Relaxed structures: I4/mmm In(110) on Fm-3m Ir(100)

5 cells of In(110) on 8 of Ir(100), with [1-13] along [001]; the film is strained by +3.7% and +2.7% in the plane and −4.9% along its normal. The learned potential PET-MAD placed the film on the substrate, for up to three pairs of terminations. DFT then relaxed up to 6 Å on each side of the interface, with the rest of the substrate held and the rest of the film rigid, and the same atoms of each slab alone.

The interface (In25Ir56), relaxed in r2SCAN+rVV10:
81
Lattice="5.4201 5.4201 0 -5.4201 5.4201 0 0 0 35.84" pbc="T T F"
Ir -2.705 2.704 6.64
Ir 0.005 2.704 6.64
Ir -5.415 5.414 6.64
Ir -2.705 5.414 6.64
Ir 0.005 5.414 6.64
Ir 2.715 5.414 6.64
Ir -2.705 8.124 6.64
Ir 0.005 8.124 6.64
Ir -1.352 1.351 8.465
Ir -4.062 4.062 8.465
Ir -1.352 4.062 8.465
Ir 1.358 4.062 8.465
Ir -4.062 6.772 8.465
Ir -1.352 6.772 8.465
Ir 1.358 6.772 8.465
Ir -1.352 9.482 8.465
Ir -2.709 2.709 10.393
Ir 0.001 2.709 10.393
Ir -5.419 5.419 10.393
Ir -2.709 5.419 10.393
Ir 0.001 5.419 10.393
Ir 2.711 5.419 10.393
Ir -2.709 8.129 10.393
Ir 0.001 8.129 10.393
Ir -1.355 1.355 12.324
Ir 1.355 1.355 12.324
Ir -4.065 4.065 12.324
Ir -1.355 4.065 12.324
Ir 1.355 4.065 12.324
Ir 4.065 4.065 12.324
Ir -1.355 6.775 12.324
Ir 1.355 6.775 12.324
Ir 0.002 2.708 14.236
Ir -5.419 5.419 14.236
Ir -2.71 5.419 14.237
Ir 0.002 5.421 14.234
Ir 2.708 5.419 14.234
Ir -2.71 8.127 14.237
Ir 0.003 8.127 14.235
Ir 2.709 8.125 14.233
Ir -1.354 4.062 16.171
Ir 1.354 4.077 16.161
Ir 4.064 4.067 16.173
Ir -4.065 6.77 16.168
Ir -1.342 6.773 16.161
Ir 1.355 6.772 16.2
Ir 4.053 6.77 16.162
Ir 1.355 9.467 16.164
Ir -2.697 2.722 18.046
Ir 0.001 2.706 17.982
Ir -2.708 5.416 17.986
Ir -0.013 5.403 18.048
Ir 2.724 5.402 18.049
Ir -2.71 8.123 17.983
Ir -0.013 8.139 18.049
Ir 0 10.833 17.989
In -1.074 1.353 20.049
In 1.342 3.749 20.069
In -4.074 4.341 20.076
In 1.372 6.746 20.104
In -1.616 6.767 20.074
In 3.401 3.579 22.341
In 0.09 4.756 22.586
In -3.097 5.85 22.586
In 1.1 8.111 22.711
In -1.083 1.434 22.879
In 1.064 2.578 24.941
In -2.188 3.662 24.941
In 2.148 5.83 24.941
In -1.104 6.914 24.941
In -0.02 10.166 24.941
In -1.103 1.488 27.161
In 3.233 3.656 27.161
In -0.019 4.741 27.161
In -3.271 5.824 27.161
In 1.065 7.992 27.161
In 1.066 2.576 29.381
In -2.186 3.66 29.381
In 2.15 5.829 29.381
In -1.102 6.912 29.381
In -0.018 10.165 29.381

The strained slab of I4/mmm In(110) alone (In25), relaxed in r2SCAN+rVV10:
25
Lattice="5.4201 5.4201 0 -5.4201 5.4201 0 0 0 22.4" pbc="T T F"
In 1.153 2.45 6.502
In -2.099 3.534 6.502
In 2.237 5.702 6.502
In -1.015 6.786 6.502
In 0.069 10.038 6.502
In -1.016 1.366 8.877
In 3.321 3.534 8.877
In 0.069 4.618 8.877
In -3.184 5.702 8.877
In 1.153 7.87 8.877
In 1.153 2.45 11.203
In -2.099 3.534 11.203
In 2.237 5.702 11.203
In -1.015 6.786 11.203
In 0.069 10.038 11.203
In -1.014 1.361 13.423
In 3.322 3.529 13.423
In 0.07 4.613 13.423
In -3.182 5.697 13.423
In 1.154 7.865 13.423
In 1.155 2.449 15.643
In -2.098 3.533 15.643
In 2.239 5.701 15.643
In -1.014 6.785 15.643
In 0.07 10.037 15.643
